Relaxed point defects in Mg4TiN4 (P-1)

Each is one defect in a periodic cell, named by the atoms that it adds and removes. Nearby atoms may have rearranged, and its site needn't be the most stable one. Unless it was free, the lattice is the bulk crystal's, which may come from another functional.

One N vacancy (Mg32N31Ti8, charge +3), loosely relaxed in r2SCAN:
71
Lattice="8.8894 -5.072 -0.0012 -6.3406 -2.5624 -7.7553 6.4677 2.5222 -7.7553" pbc="T T T"
N 6.791 -3.867 -14.668
Ti 7.822 -4.964 -13.42
Mg 5.713 -2.729 -13.215
N 3.943 -3.914 -13.13
N 9.416 -3.904 -13.134
N 6.96 -5.505 -11.828
N 3.422 -0.209 -11.807
Mg 8.541 -2.561 -11.66
Mg 4.907 -5.135 -11.607
Mg 3.184 -2.475 -11.648
Mg 1.378 -0.117 -11.607
N 1.132 -2.211 -11.446
N 6.52 -2.102 -11.444
Mg 2.326 -4.97 -10.059
N 4.065 -3.763 -10.129
N 9.52 -3.76 -10.094
Mg 7.751 -4.963 -10.021
Mg 4.372 0.112 -10.038
Ti 5.661 -2.701 -9.862
Ti 11.043 -2.754 -9.786
Ti 0.256 -2.68 -9.817
N 3.101 -6.373 -8.685
N -0.343 -1.274 -8.681
N 5.052 -1.296 -8.698
N 10.5 -1.334 -8.711
N 1.275 -3.806 -8.585
N 6.704 -3.8 -8.611
N 12.098 -3.781 -8.622
Mg 4.851 -5.001 -8.389
Mg -2.269 -2.685 -8.403
Mg 3.16 -2.67 -8.441
Mg 8.532 -2.676 -8.409
Mg 14.026 -2.641 -8.42
Mg -0.563 -4.991 -8.297
Mg 1.374 0.035 -8.321
Mg 6.802 0.062 -8.344
Mg 2.18 -5.184 -7.2
Mg 7.631 -5.17 -7.186
Mg 4.177 -0.115 -7.178
Mg -5.007 -2.486 -7.084
Mg 0.458 -2.446 -7.081
Mg 5.856 -2.449 -7.099
Mg 9.571 -0.116 -7.147
Mg 11.265 -2.434 -7.043
N -3.086 -1.306 -6.93
N 2.333 -1.32 -6.924
N 7.725 -1.328 -6.901
N -1.515 -3.838 -6.788
N 4.001 -3.806 -6.836
N 9.375 -3.796 -6.806
N 5.905 1.278 -6.839
Mg 4.613 -5.319 -5.653
Ti -2.059 -2.387 -5.657
Ti 3.388 -2.413 -5.671
Ti 8.709 -2.432 -5.642
Mg 1.3 -0.163 -5.536
Mg 6.651 -0.092 -5.518
N -0.417 -1.393 -5.419
N 4.914 -1.277 -5.422
N 7.655 -3.139 -4.067
N 2.641 -3.091 -4.047
Mg 7.964 -5.133 -3.945
Mg 0.518 -2.613 -3.858
Mg 5.884 -2.193 -3.881
Mg 4.046 0.083 -3.893
N 1.968 0.416 -3.697
Mg 3.296 -2.383 -2.256
N -0.385 -1.228 -2.334
N 4.989 -1.17 -2.323
Ti 1.193 -0.147 -2.059
N 2.207 -1.269 -0.82

One N vacancy (Mg32N31Ti8, charge -3), loosely relaxed in r2SCAN:
71
Lattice="8.8894 -5.072 -0.0012 -6.3406 -2.5624 -7.7553 6.4677 2.5222 -7.7553" pbc="T T T"
N 6.79 -3.85 -14.636
Ti 7.826 -4.943 -13.411
N 4.015 -3.972 -13.155
N 9.392 -3.856 -13.175
Mg 5.688 -2.668 -13.236
N 6.986 -5.519 -11.81
Mg 3.168 -2.571 -11.706
Mg 8.594 -2.514 -11.659
Mg 1.542 0.028 -11.665
Mg 4.932 -5.165 -11.617
N 1.162 -2.057 -11.385
N 6.556 -2.136 -11.445
N 4.083 -3.835 -10.121
N 9.529 -3.724 -10.127
Mg 4.289 0.146 -10.08
Mg 2.319 -5.037 -10.041
Mg 7.814 -4.926 -10.039
Ti 11.227 -2.769 -9.927
Ti 5.632 -2.675 -9.89
Ti 0.266 -2.663 -9.828
N 3.12 -6.402 -8.677
N -0.358 -1.267 -8.667
N 5.062 -1.278 -8.686
N 10.438 -1.343 -8.691
N 1.297 -3.806 -8.615
N 6.698 -3.779 -8.625
N 12.132 -3.812 -8.566
Mg 8.628 -2.633 -8.464
Mg 13.993 -2.602 -8.469
Mg -0.564 -5.087 -8.41
Mg 4.847 -5.011 -8.352
Mg -2.246 -2.678 -8.409
Mg 3.144 -2.663 -8.446
Mg 1.393 0.039 -8.338
Mg 6.81 0.078 -8.343
Mg 2.21 -5.188 -7.173
Mg 7.627 -5.149 -7.177
Mg 4.173 -0.099 -7.163
Mg 0.392 -2.478 -7.051
Mg 5.875 -2.446 -7.073
Mg 11.264 -2.433 -7.109
Mg 9.583 -0.027 -7.108
Mg -4.971 -2.512 -7.045
N -3.113 -1.297 -6.946
N 2.321 -1.331 -6.891
N 7.721 -1.305 -6.9
N -1.415 -3.772 -6.83
N 3.956 -3.828 -6.833
N 9.379 -3.845 -6.848
N 5.899 1.292 -6.837
Ti 8.754 -2.449 -5.687
Ti -2.201 -2.356 -5.601
Ti 3.387 -2.433 -5.626
Mg 1.207 -0.184 -5.475
Mg 6.702 -0.072 -5.473
Mg 4.726 -5.25 -5.439
N -0.51 -1.385 -5.389
N 4.936 -1.274 -5.396
N 7.858 -3.054 -4.128
N 2.461 -2.974 -4.073
N 5.72 -6.35 -3.88
Mg 7.48 -5.139 -3.853
Mg 0.424 -2.595 -3.857
Mg 4.088 0.054 -3.898
Mg 5.852 -2.537 -3.814
N 2.033 0.409 -3.704
N 5.005 -1.14 -2.361
Mg 3.332 -2.446 -2.281
N -0.372 -1.253 -2.341
Ti 1.193 -0.167 -2.103
N 2.231 -1.262 -0.882

One N vacancy (Mg32N31Ti8, charge -1), loosely relaxed in r2SCAN:
71
Lattice="8.8894 -5.072 -0.0012 -6.3406 -2.5624 -7.7553 6.4677 2.5222 -7.7553" pbc="T T T"
N 6.809 -3.85 -14.618
Ti 7.851 -4.966 -13.421
N 4.001 -3.885 -13.153
N 9.444 -3.903 -13.17
Mg 5.733 -2.7 -13.222
N 6.98 -5.526 -11.826
N 3.512 -0.429 -11.815
Mg 8.624 -2.527 -11.657
Mg 4.919 -5.142 -11.612
Mg 3.166 -2.526 -11.649
Mg 1.463 -0.053 -11.616
N 1.121 -2.132 -11.45
N 6.554 -2.142 -11.426
N 4.08 -3.774 -10.12
N 9.551 -3.758 -10.13
Mg 2.316 -4.996 -10.044
Mg 7.808 -4.944 -10.046
Mg 4.336 0.132 -10.015
Ti 0.247 -2.682 -9.854
Ti 5.669 -2.702 -9.85
Ti 11.166 -2.666 -9.775
N 3.115 -6.381 -8.708
N -0.369 -1.281 -8.679
N 5.035 -1.307 -8.681
N 10.466 -1.316 -8.674
N 1.283 -3.784 -8.615
N 6.709 -3.805 -8.606
N 12.098 -3.834 -8.539
Mg 13.944 -2.586 -8.509
Mg -0.517 -5.077 -8.402
Mg 4.837 -5.017 -8.361
Mg -2.254 -2.68 -8.427
Mg 3.142 -2.668 -8.431
Mg 8.58 -2.677 -8.443
Mg 1.373 0.065 -8.326
Mg 6.797 0.077 -8.346
Mg 2.197 -5.188 -7.198
Mg 4.156 -0.11 -7.16
Mg 9.601 -0.097 -7.171
Mg 7.607 -5.161 -7.146
Mg 5.859 -2.462 -7.067
Mg -5.004 -2.446 -7.099
Mg 0.432 -2.447 -7.084
Mg 11.287 -2.436 -7.033
N 3.915 -3.829 -6.863
N -3.125 -1.327 -6.942
N 2.295 -1.318 -6.897
N 7.725 -1.295 -6.938
N 5.911 1.276 -6.852
N -1.452 -3.816 -6.828
N 9.379 -3.813 -6.824
Ti -2.09 -2.402 -5.658
Ti 3.346 -2.441 -5.653
Ti 8.749 -2.403 -5.673
Mg 4.7 -5.204 -5.508
Mg 1.211 -0.16 -5.466
Mg 6.635 -0.141 -5.49
N -0.509 -1.346 -5.38
N 4.911 -1.324 -5.402
N 2.471 -2.981 -4.066
N 7.885 -2.961 -4.117
Mg 0.418 -2.599 -3.85
Mg 4.089 0.043 -3.908
Mg 7.544 -5.018 -3.82
Mg 5.853 -2.575 -3.844
N 2.043 0.415 -3.689
N -0.371 -1.253 -2.356
N 5.002 -1.187 -2.365
Mg 3.29 -2.397 -2.282
Ti 1.196 -0.161 -2.096
N 2.223 -1.256 -0.832

One Ti vacancy (Mg32N32Ti7, charge -4), relaxed in r2SCAN:
71
Lattice="8.8894 -5.072 -0.0012 -6.3406 -2.5624 -7.7553 6.4677 2.5222 -7.7553" pbc="T T T"
N 6.839 -3.844 -14.665
Ti 7.863 -4.952 -13.397
N 9.438 -3.876 -13.165
Mg 5.737 -2.724 -13.218
N 4.008 -3.867 -13.122
N 6.925 -5.568 -11.857
N 3.553 -0.478 -11.803
Mg 4.882 -5.148 -11.648
Mg 3.149 -2.523 -11.637
Mg 8.78 -2.547 -11.525
Mg 1.512 0.094 -11.5
N 6.6 -2.175 -11.426
N 1.116 -2.076 -11.399
N 9.409 -3.882 -10.085
N 4.074 -3.749 -10.104
Mg 7.768 -4.978 -10.049
Mg 2.368 -4.931 -10.008
Mg 4.226 0.234 -9.973
Ti 0.213 -2.709 -9.851
Ti 5.689 -2.704 -9.842
N 3.087 -6.361 -8.703
N -0.476 -1.372 -8.678
N 5.107 -1.302 -8.679
N 1.253 -3.814 -8.603
N 6.645 -3.838 -8.579
Mg 8.841 -2.615 -8.557
N 10.404 -1.174 -8.555
Mg 1.466 0.247 -8.457
Mg 4.827 -5.009 -8.356
Mg -2.28 -2.698 -8.419
Mg 3.137 -2.656 -8.42
Mg 13.919 -2.72 -8.406
N 3.338 1.137 -8.358
Mg -0.671 -5.064 -8.348
Mg 6.816 0.07 -8.31
Mg 11.317 -2.445 -7.313
Mg 2.174 -5.188 -7.18
Mg 7.627 -5.149 -7.2
Mg 5.899 -2.472 -7.066
Mg -5.022 -2.448 -7.091
Mg 0.403 -2.441 -7.094
Mg 4.194 -0.156 -7.116
Mg 9.572 -0.081 -7.135
N -3.148 -1.356 -6.967
N 3.892 -3.838 -6.876
N 2.277 -1.394 -6.888
N 7.702 -1.275 -6.866
N -1.447 -3.785 -6.777
N 9.359 -3.826 -6.831
N 6.015 1.303 -6.786
Ti 3.335 -2.457 -5.65
Ti 8.79 -2.383 -5.683
Mg 4.696 -5.226 -5.574
Ti -2.098 -2.374 -5.639
Mg 1.233 -0.169 -5.523
N -0.484 -1.348 -5.403
N 4.904 -1.315 -5.415
Mg 6.648 -0.129 -5.426
N 2.44 -2.946 -4.066
Mg 7.565 -4.977 -3.964
N 5.633 -4.585 -4.041
N 7.995 -2.863 -4.049
Mg 5.875 -2.627 -3.91
Mg 4.042 0.002 -3.902
Mg 0.389 -2.615 -3.847
N 1.998 0.414 -3.701
N -0.436 -1.21 -2.36
N 4.99 -1.223 -2.399
Mg 3.338 -2.513 -2.265
Ti 1.14 -0.151 -2.103
N 2.178 -1.213 -0.852

One Ti vacancy (Mg32N32Ti7, charge -3, atomic moments summing to 0.7 μB), loosely relaxed in r2SCAN:
71
Lattice="8.8894 -5.072 -0.0012 -6.3406 -2.5624 -7.7553 6.4677 2.5222 -7.7553" pbc="T T T"
N 6.839 -3.847 -14.661
Ti 7.861 -4.956 -13.398
N 9.439 -3.874 -13.159
Mg 5.732 -2.734 -13.225
N 3.987 -3.877 -13.115
N 6.934 -5.565 -11.853
N 3.531 -0.435 -11.804
Mg 4.897 -5.146 -11.65
Mg 3.166 -2.499 -11.641
Mg 8.707 -2.559 -11.539
Mg 1.474 0.035 -11.509
N 6.574 -2.169 -11.434
N 1.129 -2.112 -11.407
Mg 7.775 -4.971 -10.05
N 9.428 -3.867 -10.112
N 4.064 -3.757 -10.115
Mg 2.348 -4.945 -10.05
Mg 4.235 0.201 -9.957
Ti 0.22 -2.705 -9.848
Ti 5.681 -2.71 -9.846
N 3.084 -6.356 -8.708
N -0.454 -1.361 -8.682
N 5.1 -1.306 -8.685
N 1.254 -3.821 -8.608
N 6.652 -3.837 -8.588
Mg 8.853 -2.605 -8.57
N 10.419 -1.168 -8.567
Mg 1.476 0.246 -8.466
Mg 4.828 -5.004 -8.356
Mg -2.276 -2.687 -8.414
Mg 3.136 -2.668 -8.426
Mg 13.927 -2.726 -8.394
N 3.344 1.137 -8.368
Mg -0.666 -5.057 -8.34
Mg 6.818 0.074 -8.313
Mg 11.325 -2.446 -7.322
Mg 2.174 -5.189 -7.187
Mg 7.651 -5.151 -7.225
Mg -5.017 -2.441 -7.085
Mg 0.408 -2.44 -7.093
Mg 5.898 -2.448 -7.097
Mg 4.193 -0.154 -7.115
Mg 9.575 -0.083 -7.139
N 3.921 -3.829 -6.857
N 2.275 -1.391 -6.892
N -3.134 -1.326 -6.941
N 7.708 -1.285 -6.884
N -1.447 -3.787 -6.776
N 9.36 -3.82 -6.846
N 6.019 1.299 -6.782
Ti 3.328 -2.444 -5.654
Ti 8.777 -2.396 -5.7
Mg 4.676 -5.237 -5.552
Ti -2.088 -2.381 -5.644
Mg 1.234 -0.158 -5.53
N -0.486 -1.338 -5.395
N 4.91 -1.326 -5.41
Mg 6.655 -0.135 -5.436
N 2.464 -2.968 -4.06
N 7.894 -2.944 -4.096
N 5.671 -4.549 -3.967
Mg 7.628 -5.049 -3.905
Mg 5.829 -2.539 -3.854
Mg 4.036 0.015 -3.899
Mg 0.405 -2.619 -3.847
N 1.988 0.422 -3.703
N 4.979 -1.203 -2.386
N -0.426 -1.224 -2.346
Mg 3.316 -2.489 -2.245
Ti 1.148 -0.145 -2.094
N 2.186 -1.2 -0.84

One interstitial N atom (Mg32N33Ti8, charge +1, atomic moments summing to 1.4 μB), loosely relaxed in r2SCAN:
73
Lattice="8.8894 -5.072 -0.0012 -6.3406 -2.5624 -7.7553 6.4677 2.5222 -7.7553" pbc="T T T"
N 6.842 -3.846 -14.675
Ti 7.873 -4.955 -13.416
N 4.022 -3.885 -13.18
N 9.456 -3.876 -13.158
Mg 5.769 -2.703 -13.23
N 6.983 -5.495 -11.844
N 3.557 -0.381 -11.827
Mg 8.629 -2.514 -11.664
Mg 4.943 -5.163 -11.604
Mg 3.184 -2.464 -11.649
Mg 1.494 -0.018 -11.622
N 1.141 -2.055 -11.427
N 6.578 -2.135 -11.435
Mg 7.83 -4.94 -10.068
N 4.11 -3.752 -10.144
N 9.555 -3.735 -10.124
Mg 4.35 0.082 -9.997
Mg 2.434 -4.891 -9.903
Ti 0.273 -2.678 -9.867
Ti 5.699 -2.695 -9.86
Ti 11.137 -2.667 -9.868
N 3.107 -6.362 -8.674
N -0.342 -1.278 -8.703
N 5.063 -1.308 -8.676
N 10.51 -1.267 -8.711
N 1.303 -3.773 -8.577
N 6.733 -3.795 -8.606
N 12.159 -3.777 -8.609
Mg 8.596 -2.658 -8.487
Mg 14.034 -2.656 -8.42
Mg -2.257 -2.65 -8.449
Mg 3.186 -2.628 -8.421
Mg -0.545 -4.983 -8.34
Mg 4.882 -4.993 -8.323
Mg 1.415 0.092 -8.348
Mg 6.821 0.091 -8.337
Mg 7.64 -5.18 -7.211
Mg 4.188 -0.082 -7.16
Mg 9.622 -0.049 -7.216
Mg 2.228 -5.167 -7.143
Mg -4.971 -2.429 -7.082
Mg 0.467 -2.409 -7.099
Mg 5.859 -2.434 -7.095
Mg 11.352 -2.408 -7.12
N -3.092 -1.293 -6.926
N 2.313 -1.265 -6.92
N 7.772 -1.293 -6.944
N -1.464 -3.829 -6.84
N 3.981 -3.788 -6.828
N 9.408 -3.767 -6.849
N 5.939 1.265 -6.814
Ti -2.063 -2.424 -5.696
Ti 3.334 -2.379 -5.68
Ti 8.838 -2.345 -5.75
Mg 4.708 -5.207 -5.477
N -0.469 -1.37 -5.425
N 4.923 -1.316 -5.415
Mg 1.212 -0.118 -5.443
Mg 6.668 -0.147 -5.445
N 2.532 -2.974 -4.073
N 8.358 -3.478 -3.998
N 7.633 -2.402 -3.959
Mg 7.483 -5.365 -3.873
Mg 0.466 -2.608 -3.863
Mg 4.117 0.073 -3.905
Mg 5.553 -2.543 -3.822
N 5.575 -4.608 -3.697
N 2.099 0.386 -3.659
Mg 3.251 -2.345 -2.263
N -0.383 -1.264 -2.34
N 4.995 -1.162 -2.35
Ti 1.173 -0.129 -2.103
N 2.201 -1.219 -0.831

One interstitial N atom (Mg32N33Ti8, charge +3), loosely relaxed in r2SCAN:
73
Lattice="8.8894 -5.072 -0.0012 -6.3406 -2.5624 -7.7553 6.4677 2.5222 -7.7553" pbc="T T T"
N 6.787 -3.882 -14.636
Ti 7.814 -4.984 -13.386
Mg 5.724 -2.734 -13.192
N 3.945 -3.916 -13.139
N 9.415 -3.929 -13.118
N 6.911 -5.542 -11.81
N 3.459 -0.379 -11.802
Mg 4.884 -5.128 -11.591
Mg 8.585 -2.566 -11.65
Mg 3.174 -2.494 -11.633
Mg 1.411 -0.135 -11.598
N 1.118 -2.272 -11.431
N 6.551 -2.167 -11.409
N 4.039 -3.792 -10.121
N 9.552 -3.753 -10.114
Mg 2.316 -4.965 -9.965
Mg 7.751 -4.956 -10.031
Mg 4.35 0.068 -10.024
Ti 0.205 -2.685 -9.813
Ti 5.651 -2.729 -9.837
Ti 11.11 -2.698 -9.834
N 3.048 -6.402 -8.654
N -0.348 -1.265 -8.675
N 5.041 -1.33 -8.671
N 10.506 -1.32 -8.703
N 1.222 -3.827 -8.583
N 6.688 -3.822 -8.59
N 12.12 -3.769 -8.637
Mg 8.543 -2.692 -8.457
Mg -2.3 -2.672 -8.366
Mg 3.135 -2.685 -8.435
Mg 14.008 -2.668 -8.383
Mg 1.373 0.059 -8.369
Mg -0.58 -5.005 -8.268
Mg 4.829 -5.024 -8.337
Mg 6.781 0.04 -8.308
Mg 7.59 -5.18 -7.159
Mg 4.161 -0.13 -7.172
Mg 2.168 -5.202 -7.143
Mg 5.826 -2.502 -7.065
Mg 0.433 -2.449 -7.084
Mg 11.294 -2.442 -7.073
Mg 9.581 -0.092 -7.135
Mg -5.016 -2.481 -7.027
N 2.308 -1.314 -6.95
N -3.115 -1.331 -6.894
N 7.724 -1.338 -6.904
N -1.506 -3.848 -6.777
N 3.932 -3.834 -6.823
N 9.381 -3.789 -6.827
N 5.88 1.249 -6.802
Ti 3.324 -2.427 -5.685
Ti 8.757 -2.402 -5.719
Ti -2.08 -2.427 -5.636
Mg 1.275 -0.178 -5.57
Mg 4.647 -5.284 -5.544
Mg 6.598 -0.135 -5.477
N -0.42 -1.426 -5.41
N 4.863 -1.305 -5.409
N 6.591 -3.927 -4.643
N 7.588 -3.147 -4.083
N 2.6 -3.037 -4.028
Mg 8.057 -5.293 -3.869
Mg 3.934 0.085 -3.877
N 5.698 -4.503 -3.836
Mg 0.519 -2.68 -3.844
Mg 5.557 -2.24 -3.767
N 1.793 0.459 -3.701
N -0.369 -1.303 -2.273
N 4.885 -1.114 -2.285
Mg 3.22 -2.392 -2.196
Ti 1.166 -0.169 -2.003
N 2.187 -1.267 -0.768

One interstitial N atom (Mg32N33Ti8, charge -3), loosely relaxed in r2SCAN:
73
Lattice="8.8894 -5.072 -0.0012 -6.3406 -2.5624 -7.7553 6.4677 2.5222 -7.7553" pbc="T T T"
N 6.822 -3.856 -14.687
Ti 7.841 -4.944 -13.421
N 3.959 -3.9 -13.188
Mg 5.67 -2.75 -13.208
N 9.444 -3.881 -13.147
N 6.884 -5.512 -11.886
N 3.519 -0.534 -11.842
Mg 4.72 -5.158 -11.671
Mg 3.063 -2.681 -11.705
Mg 8.653 -2.517 -11.671
Mg 1.502 -0.022 -11.642
N 6.588 -2.125 -11.477
N 1.038 -2.069 -11.448
Mg 7.785 -4.973 -10.109
N 9.514 -3.794 -10.122
N 4.076 -3.745 -10.085
Mg 4.329 0.134 -10.069
Ti 0.233 -2.712 -9.853
Ti 5.672 -2.692 -9.908
Mg 2.411 -4.913 -9.827
Ti 11.088 -2.725 -9.767
N 6.709 -3.814 -8.763
N -0.404 -1.305 -8.699
N 5.057 -1.295 -8.696
N 10.456 -1.292 -8.662
N 3.135 -6.372 -8.631
N 3.256 1.241 -8.561
N 1.274 -3.775 -8.538
Mg -2.277 -2.699 -8.415
Mg 8.569 -2.681 -8.434
Mg 13.986 -2.657 -8.436
Mg 3.182 -2.632 -8.42
Mg -0.581 -5.028 -8.325
Mg 4.875 -4.992 -8.338
Mg 1.363 0.052 -8.334
Mg 6.806 0.079 -8.333
Mg 4.175 -0.108 -7.183
Mg 2.242 -5.173 -7.095
Mg 7.568 -5.1 -7.133
Mg 5.899 -2.506 -7.077
Mg -4.971 -2.418 -7.058
Mg 0.413 -2.442 -7.09
Mg 9.554 -0.189 -7.109
Mg 11.168 -2.456 -6.995
N 7.703 -1.241 -6.963
N 9.469 -3.833 -6.853
N -3.116 -1.379 -6.931
N 2.297 -1.314 -6.937
N -1.453 -3.832 -6.835
N 3.906 -3.805 -6.832
N 5.913 1.288 -6.835
N 6.787 -3.781 -5.806
Ti 8.373 -2.669 -5.68
Ti -2.066 -2.453 -5.662
Ti 3.335 -2.388 -5.667
Mg 5.02 -5.012 -5.516
Mg 1.232 -0.178 -5.501
Mg 6.622 -0.128 -5.504
N -0.463 -1.414 -5.388
N 4.874 -1.277 -5.402
N 2.491 -2.969 -4.073
Mg 7.554 -4.909 -4.026
Mg 5.975 -2.671 -4.007
Mg 0.44 -2.586 -3.861
Mg 4.078 0.045 -3.904
N 8.099 -2.808 -3.795
N 2.03 0.363 -3.686
N 5.532 -4.691 -3.504
N -0.421 -1.203 -2.361
N 5.008 -1.213 -2.365
Mg 3.317 -2.408 -2.287
Ti 1.154 -0.144 -2.091
N 2.202 -1.248 -0.864

One interstitial N atom (Mg32N33Ti8, charge +2, atomic moments summing to 0.7 μB), loosely relaxed in r2SCAN:
73
Lattice="8.8894 -5.072 -0.0012 -6.3406 -2.5624 -7.7553 6.4677 2.5222 -7.7553" pbc="T T T"
N 6.791 -3.88 -14.641
Ti 7.828 -4.976 -13.388
Mg 5.72 -2.737 -13.196
N 3.953 -3.92 -13.13
N 9.425 -3.918 -13.127
N 6.944 -5.53 -11.807
N 3.476 -0.402 -11.801
Mg 8.58 -2.555 -11.653
Mg 4.907 -5.136 -11.588
Mg 3.174 -2.499 -11.63
Mg 1.424 -0.12 -11.601
N 1.119 -2.235 -11.424
N 6.538 -2.172 -11.402
N 4.042 -3.799 -10.114
N 9.558 -3.745 -10.117
Mg 2.304 -4.982 -10.002
Mg 7.771 -4.95 -10.022
Mg 4.337 0.056 -10.007
Ti 11.131 -2.683 -9.861
Ti 0.213 -2.681 -9.815
Ti 5.648 -2.732 -9.824
N 3.046 -6.405 -8.673
N -0.352 -1.266 -8.666
N 5.036 -1.335 -8.654
N 10.507 -1.314 -8.71
N 1.232 -3.825 -8.587
N 6.691 -3.824 -8.582
N 12.125 -3.773 -8.631
Mg -2.299 -2.675 -8.385
Mg 3.132 -2.69 -8.424
Mg 8.559 -2.688 -8.449
Mg 14.008 -2.673 -8.393
Mg -0.58 -5.007 -8.287
Mg 4.82 -5.027 -8.334
Mg 6.783 0.041 -8.311
Mg 1.376 0.068 -8.346
Mg 2.176 -5.199 -7.156
Mg 4.158 -0.129 -7.158
Mg 9.58 -0.098 -7.154
Mg 7.584 -5.174 -7.133
Mg 0.428 -2.443 -7.076
Mg 11.29 -2.445 -7.082
Mg -5.014 -2.472 -7.047
Mg 5.831 -2.515 -7.028
N -3.125 -1.338 -6.899
N 2.296 -1.309 -6.931
N 7.728 -1.33 -6.905
N -1.506 -3.856 -6.792
N 3.923 -3.83 -6.814
N 9.386 -3.794 -6.817
N 5.892 1.253 -6.804
Ti 3.314 -2.417 -5.666
Ti 8.756 -2.405 -5.707
Ti -2.088 -2.442 -5.644
Mg 4.671 -5.258 -5.522
Mg 1.245 -0.18 -5.512
Mg 6.608 -0.136 -5.47
N -0.452 -1.423 -5.395
N 4.862 -1.299 -5.395
N 6.564 -3.915 -4.729
N 7.623 -3.12 -4.11
N 2.539 -3.02 -4.04
Mg 7.825 -5.313 -3.852
Mg 3.983 0.08 -3.878
N 5.703 -4.518 -3.777
Mg 0.477 -2.666 -3.841
Mg 5.618 -2.296 -3.783
N 1.897 0.448 -3.679
N -0.384 -1.306 -2.292
N 4.914 -1.131 -2.301
Mg 3.23 -2.387 -2.227
Ti 1.16 -0.174 -2.04
N 2.186 -1.265 -0.79

One interstitial Mg atom (Mg33N32Ti8, charge +2), loosely relaxed in r2SCAN:
73
Lattice="8.8894 -5.072 -0.0012 -6.3406 -2.5624 -7.7553 6.4677 2.5222 -7.7553" pbc="T T T"
N 6.855 -3.937 -14.761
Ti 7.867 -5.026 -13.439
Mg 5.94 -2.833 -13.406
N 9.417 -3.922 -13.153
N 3.955 -3.834 -13.117
N 6.926 -5.488 -11.87
Mg 4.308 -2.07 -11.878
N 3.487 -0.278 -11.838
Mg 8.529 -2.563 -11.653
Mg 4.896 -5.172 -11.612
Mg 1.441 -0.087 -11.614
Mg 2.36 -3.432 -11.501
N 0.923 -2.087 -11.452
N 6.361 -2.133 -11.496
N 4.013 -3.717 -10.178
Mg 7.797 -5.004 -10.068
N 9.493 -3.772 -10.135
Mg 4.325 0.166 -10.017
Mg 2.347 -5.173 -9.855
Ti 11.099 -2.71 -9.878
Ti 5.674 -2.757 -9.789
Ti 0.168 -2.711 -9.816
N -0.388 -1.314 -8.67
N 5.066 -1.327 -8.704
N 10.483 -1.324 -8.69
N 3.168 -6.437 -8.622
N 1.275 -3.849 -8.627
N 6.705 -3.846 -8.595
N 12.121 -3.833 -8.614
Mg 8.604 -2.695 -8.47
Mg -0.591 -5.044 -8.383
Mg -2.295 -2.718 -8.41
Mg 3.126 -2.701 -8.432
Mg 14.017 -2.725 -8.429
Mg 1.398 0.034 -8.363
Mg 4.865 -5.062 -8.279
Mg 6.82 0.036 -8.338
Mg 7.647 -5.189 -7.194
Mg 4.144 -0.149 -7.187
Mg 9.6 -0.122 -7.175
Mg 2.25 -5.226 -7.13
Mg -4.971 -2.499 -7.052
Mg 0.441 -2.457 -7.072
Mg 5.826 -2.481 -7.06
Mg 11.31 -2.499 -7.145
N 7.719 -1.366 -6.924
N -3.112 -1.312 -6.926
N 2.303 -1.348 -6.928
N -1.444 -3.84 -6.75
N 3.959 -3.841 -6.823
N 9.432 -3.835 -6.849
N 5.91 1.207 -6.844
Ti 8.785 -2.456 -5.751
Ti 3.32 -2.448 -5.653
Ti -2.069 -2.325 -5.688
Mg 1.26 -0.181 -5.476
Mg 6.572 -0.176 -5.52
Mg 4.684 -5.246 -5.422
N 4.895 -1.372 -5.391
N -0.495 -1.284 -5.409
N 2.408 -3.033 -4.086
N 7.954 -2.807 -4.028
Mg 7.587 -5.003 -3.896
Mg 0.394 -2.565 -3.871
Mg 4.082 0.041 -3.899
Mg 5.825 -2.56 -3.847
N 5.551 -4.607 -3.663
N 2.026 0.4 -3.663
N -0.409 -1.213 -2.351
Mg 3.264 -2.444 -2.301
N 4.959 -1.224 -2.335
Ti 1.198 -0.196 -2.069
N 2.211 -1.305 -0.814

One interstitial Ti atom (Mg32N32Ti9, charge +4), loosely relaxed in r2SCAN:
73
Lattice="8.8894 -5.072 -0.0012 -6.3406 -2.5624 -7.7553 6.4677 2.5222 -7.7553" pbc="T T T"
N 6.839 -3.965 -14.748
Ti 7.877 -5.047 -13.44
Mg 5.993 -2.867 -13.368
N 9.421 -3.939 -13.144
N 3.805 -3.771 -12.993
Mg 4.316 -1.834 -12.119
N 6.952 -5.527 -11.859
N 3.502 -0.06 -11.871
Mg 4.926 -5.25 -11.565
Mg 8.537 -2.563 -11.649
Mg 1.464 -0.06 -11.61
N 6.313 -2.114 -11.501
Ti 2.559 -3.54 -11.442
N 1.218 -2.18 -11.429
Mg 7.794 -4.981 -10.076
N 3.948 -3.814 -10.11
N 9.514 -3.768 -10.145
Mg 4.323 0.147 -10.002
Ti 11.124 -2.7 -9.893
Ti 5.629 -2.751 -9.819
Ti 0.189 -2.72 -9.796
Mg 2.161 -5.278 -9.737
N 5.02 -1.356 -8.717
N -0.348 -1.303 -8.699
N 10.485 -1.327 -8.678
N 3.132 -6.474 -8.594
N 1.225 -3.848 -8.584
N 6.694 -3.827 -8.649
N 3.244 1.236 -8.627
Mg 8.611 -2.678 -8.531
Mg 14.023 -2.757 -8.411
Mg -2.315 -2.708 -8.438
Mg 3.099 -2.7 -8.385
Mg 1.428 0.036 -8.382
Mg 6.811 0.024 -8.355
Mg 4.818 -5.063 -8.3
Mg -0.631 -5.046 -8.337
Mg 7.646 -5.164 -7.251
Mg 11.339 -2.539 -7.196
Mg 4.151 -0.159 -7.165
Mg 9.569 -0.108 -7.205
Mg 2.267 -5.24 -7.066
Mg 5.788 -2.504 -7.088
Mg 0.463 -2.421 -7.056
N 5.781 -6.345 -7
Mg -4.965 -2.51 -7.047
N 7.697 -1.397 -6.97
N 9.464 -3.805 -6.873
N 2.315 -1.34 -6.913
N 3.947 -3.848 -6.814
N 5.931 1.182 -6.822
N -1.512 -3.873 -6.654
Ti 8.728 -2.474 -5.829
Ti -2.072 -2.22 -5.75
Ti 3.327 -2.451 -5.638
Mg 1.275 -0.165 -5.488
Mg 6.613 -0.199 -5.504
Mg 4.7 -5.244 -5.406
N 4.916 -1.375 -5.381
N -0.476 -1.239 -5.45
N 2.412 -3.046 -4.082
N 7.992 -2.652 -3.978
Mg 7.546 -5.148 -3.88
Mg 0.409 -2.552 -3.878
Mg 4.051 0.014 -3.906
Mg 5.795 -2.528 -3.837
N 5.592 -4.541 -3.653
N 2.009 0.377 -3.663
Mg 3.262 -2.449 -2.302
N -0.406 -1.243 -2.344
N 4.974 -1.199 -2.333
Ti 1.187 -0.21 -2.062
N 2.209 -1.311 -0.821
